Relaxed structures: Fm-3m YN(100) on P-4m2 AlGaAs2(001) [zincblende (100)]

5 cells of YN(100) on 4 of AlGaAs2(001), with [031] along [010]; the film is strained by +3.4% and +3.4% in the plane and −1.3% along its normal. The learned potential PET-MAD placed the film on the substrate, for up to three pairs of terminations. DFT then relaxed up to 6 Å on each side of the interface, with the rest of the substrate held and the rest of the film rigid, and the same atoms of each slab alone.

The interface (16 Al, 32 As, 16 Ga, 50 N and 50 Y atoms), relaxed in r2SCAN+rVV10:
164
Lattice="0 7.9918 0 -7.9918 0 0 0 0 57.6" pbc="T T F"
Ga 0 0 6.56
As -3.996 1.713 6.612
As -0.003 2.283 6.609
Ga -3.996 3.996 6.56
As 0 5.709 6.612
As -3.999 6.279 6.609
Al -5.995 1.995 8.104
Al -1.999 1.995 8.106
Al -5.995 5.99 8.106
Al -1.999 5.991 8.104
As -5.988 3.992 9.541
As -2.003 3.994 9.542
As -5.999 7.989 9.542
As -1.992 7.988 9.541
Ga -3.996 0 10.955
Ga 0 0 10.955
Ga -3.996 3.996 10.955
Ga 0 3.996 10.955
As -3.996 1.998 12.376
As 0 1.998 12.376
As -3.996 5.994 12.376
As 0 5.994 12.376
Al -5.994 1.998 13.791
Al -1.998 1.998 13.791
Al -5.994 5.994 13.791
Al -1.998 5.994 13.791
As -5.994 0 15.206
As -1.998 0 15.206
As -5.994 3.996 15.206
As -1.998 3.996 15.206
Ga -3.996 0 16.627
Ga 0 0 16.627
Ga -3.996 3.996 16.627
Ga 0 3.996 16.627
As -3.996 1.998 18.047
As 0 1.998 18.047
As -3.996 5.994 18.047
As 0 5.994 18.047
Al -5.994 1.998 19.463
Al -1.998 1.998 19.463
Al -5.994 5.994 19.463
Al -1.998 5.994 19.463
As -5.994 0 20.878
As -1.998 0 20.878
As -5.994 3.996 20.878
As -1.998 3.996 20.878
Ga -7.978 4.026 22.297
Ga -3.997 4.029 22.3
Ga -7.991 7.96 22.3
Ga -4.011 7.964 22.298
As -7.963 1.998 23.637
As -4.027 2 23.637
As -7.958 5.991 23.795
As -4.032 5.998 23.795
Al -1.999 2.002 24.968
Al -5.996 1.998 25.087
Al -1.999 5.998 25.179
Al -5.994 5.993 25.327
As -1.629 0.105 26.493
As -2.373 3.9 26.492
As -5.952 0.149 26.714
As -6.039 3.844 26.717
Ga -3.708 0.85 27.444
Ga -0.296 3.155 27.445
N -3.666 1.257 29.342
N -0.344 2.751 29.343
Y -1.138 0.256 29.419
Y -6.006 1.991 29.367
Y -2.878 3.75 29.416
Y -7.541 5.312 29.523
Y -4.453 6.689 29.524
N -2.008 6.002 29.596
N -5.101 4.527 29.655
N -6.903 7.485 29.655
N -1.238 0.447 31.813
Y -3.572 1.206 31.806
N -6.002 2.002 31.772
Y -0.44 2.8 31.804
N -2.775 3.562 31.812
N -7.609 5.137 31.831
N -4.393 6.865 31.834
Y -5.234 4.345 31.87
Y -2.006 5.998 31.861
Y -6.768 7.651 31.872
Y -1.206 0.405 34.242
N -3.604 1.204 34.242
Y -6.002 2.003 34.242
N -0.407 2.803 34.242
Y -2.805 3.602 34.242
N -5.202 4.401 34.242
Y -7.6 5.2 34.242
N -2.006 5.999 34.242
Y -4.403 6.798 34.242
N -6.801 7.598 34.242
N -1.206 0.405 36.653
Y -3.604 1.204 36.653
N -6.002 2.003 36.653
Y -0.407 2.803 36.653
N -2.805 3.602 36.653
Y -5.202 4.401 36.653
N -7.6 5.2 36.653
Y -2.006 5.999 36.653
N -4.403 6.798 36.653
Y -6.801 7.598 36.653
Y -1.206 0.405 39.063
N -3.604 1.204 39.063
Y -6.002 2.003 39.063
N -0.407 2.803 39.063
Y -2.805 3.602 39.063
N -5.202 4.401 39.063
Y -7.6 5.2 39.063
N -2.006 5.999 39.063
Y -4.403 6.798 39.063
N -6.801 7.598 39.063
N -1.206 0.405 41.474
Y -3.604 1.204 41.474
N -6.002 2.003 41.474
Y -0.407 2.803 41.474
N -2.805 3.602 41.474
Y -5.202 4.401 41.474
N -7.6 5.2 41.474
Y -2.006 5.999 41.474
N -4.403 6.798 41.474
Y -6.801 7.598 41.474
Y -1.206 0.405 43.885
N -3.604 1.204 43.885
Y -6.002 2.003 43.885
N -0.407 2.803 43.885
Y -2.805 3.602 43.885
N -5.202 4.401 43.885
Y -7.6 5.2 43.885
N -2.006 5.999 43.885
Y -4.403 6.798 43.885
N -6.801 7.598 43.885
N -1.206 0.405 46.296
Y -3.604 1.204 46.296
N -6.002 2.003 46.296
Y -0.407 2.803 46.296
N -2.805 3.602 46.296
Y -5.202 4.401 46.296
N -7.6 5.2 46.296
Y -2.006 5.999 46.296
N -4.403 6.798 46.296
Y -6.801 7.598 46.296
Y -1.202 0.405 48.714
N -3.61 1.202 48.73
Y -5.997 2.003 48.714
N -0.413 2.8 48.73
Y -2.801 3.602 48.714
N -5.208 4.399 48.73
Y -7.596 5.2 48.714
N -2.011 5.997 48.73
Y -4.399 6.798 48.714
N -6.806 7.595 48.73
N -1.212 0.4 51.022
Y -3.604 1.2 51.045
N -6.007 1.999 51.022
Y -0.407 2.798 51.045
N -2.81 3.597 51.022
Y -5.202 4.396 51.045
N -7.605 5.196 51.022
Y -2.006 5.995 51.045
N -4.409 6.794 51.022
Y -6.801 7.593 51.045

The strained slab of Fm-3m YN(100) alone (50 N and 50 Y atoms), relaxed in r2SCAN+rVV10:
100
Lattice="0 7.9918 0 -7.9918 0 0 0 0 34.56" pbc="T T F"
Y -1.202 0.405 6.51
N -3.61 1.215 6.543
Y -5.998 2.003 6.51
N -0.413 2.813 6.543
Y -2.802 3.6 6.51
N -5.207 4.411 6.544
Y -7.598 5.2 6.51
N -2.011 6.01 6.543
Y -4.398 6.797 6.51
N -6.808 7.609 6.544
N -1.205 0.41 8.824
Y -3.602 1.206 8.843
N -6.001 2.008 8.824
Y -0.405 2.804 8.843
N -2.804 3.606 8.824
Y -5.2 4.402 8.843
N -7.6 5.205 8.823
Y -2.004 6.001 8.843
N -4.402 6.803 8.823
Y -6.799 7.6 8.843
Y -1.205 0.409 11.253
N -3.603 1.208 11.253
Y -6 2.008 11.253
N -0.406 2.807 11.253
Y -2.803 3.606 11.253
N -5.201 4.405 11.253
Y -7.598 5.204 11.253
N -2.004 6.004 11.253
Y -4.402 6.803 11.253
N -6.799 7.602 11.253
N -1.205 0.409 13.664
Y -3.603 1.208 13.664
N -6 2.008 13.664
Y -0.406 2.807 13.664
N -2.803 3.606 13.664
Y -5.201 4.405 13.664
N -7.598 5.204 13.664
Y -2.004 6.004 13.664
N -4.402 6.803 13.664
Y -6.799 7.602 13.664
Y -1.205 0.409 16.075
N -3.603 1.208 16.075
Y -6 2.008 16.075
N -0.406 2.807 16.075
Y -2.803 3.606 16.075
N -5.201 4.405 16.075
Y -7.598 5.204 16.075
N -2.004 6.004 16.075
Y -4.402 6.803 16.075
N -6.799 7.602 16.075
N -1.205 0.409 18.486
Y -3.603 1.208 18.486
N -6 2.008 18.486
Y -0.406 2.807 18.486
N -2.803 3.606 18.486
Y -5.201 4.405 18.486
N -7.598 5.204 18.486
Y -2.004 6.004 18.486
N -4.402 6.803 18.486
Y -6.799 7.602 18.486
Y -1.205 0.409 20.896
N -3.603 1.208 20.896
Y -6 2.008 20.896
N -0.406 2.807 20.896
Y -2.803 3.606 20.896
N -5.201 4.405 20.896
Y -7.598 5.204 20.896
N -2.004 6.004 20.896
Y -4.402 6.803 20.896
N -6.799 7.602 20.896
N -1.205 0.409 23.307
Y -3.603 1.208 23.307
N -6 2.008 23.307
Y -0.406 2.807 23.307
N -2.803 3.606 23.307
Y -5.201 4.405 23.307
N -7.598 5.204 23.307
Y -2.004 6.004 23.307
N -4.402 6.803 23.307
Y -6.799 7.602 23.307
Y -1.201 0.409 25.726
N -3.608 1.206 25.742
Y -5.996 2.008 25.726
N -0.411 2.804 25.742
Y -2.799 3.606 25.726
N -5.206 4.403 25.742
Y -7.595 5.204 25.726
N -2.01 6.001 25.742
Y -4.398 6.803 25.726
N -6.805 7.599 25.742
N -1.21 0.405 28.033
N -6.005 2.003 28.033
N -2.809 3.601 28.033
N -7.604 5.2 28.033
N -4.407 6.798 28.033
Y -3.603 1.204 28.057
Y -0.406 2.802 28.057
Y -5.201 4.4 28.057
Y -2.004 5.999 28.057
Y -6.799 7.597 28.057
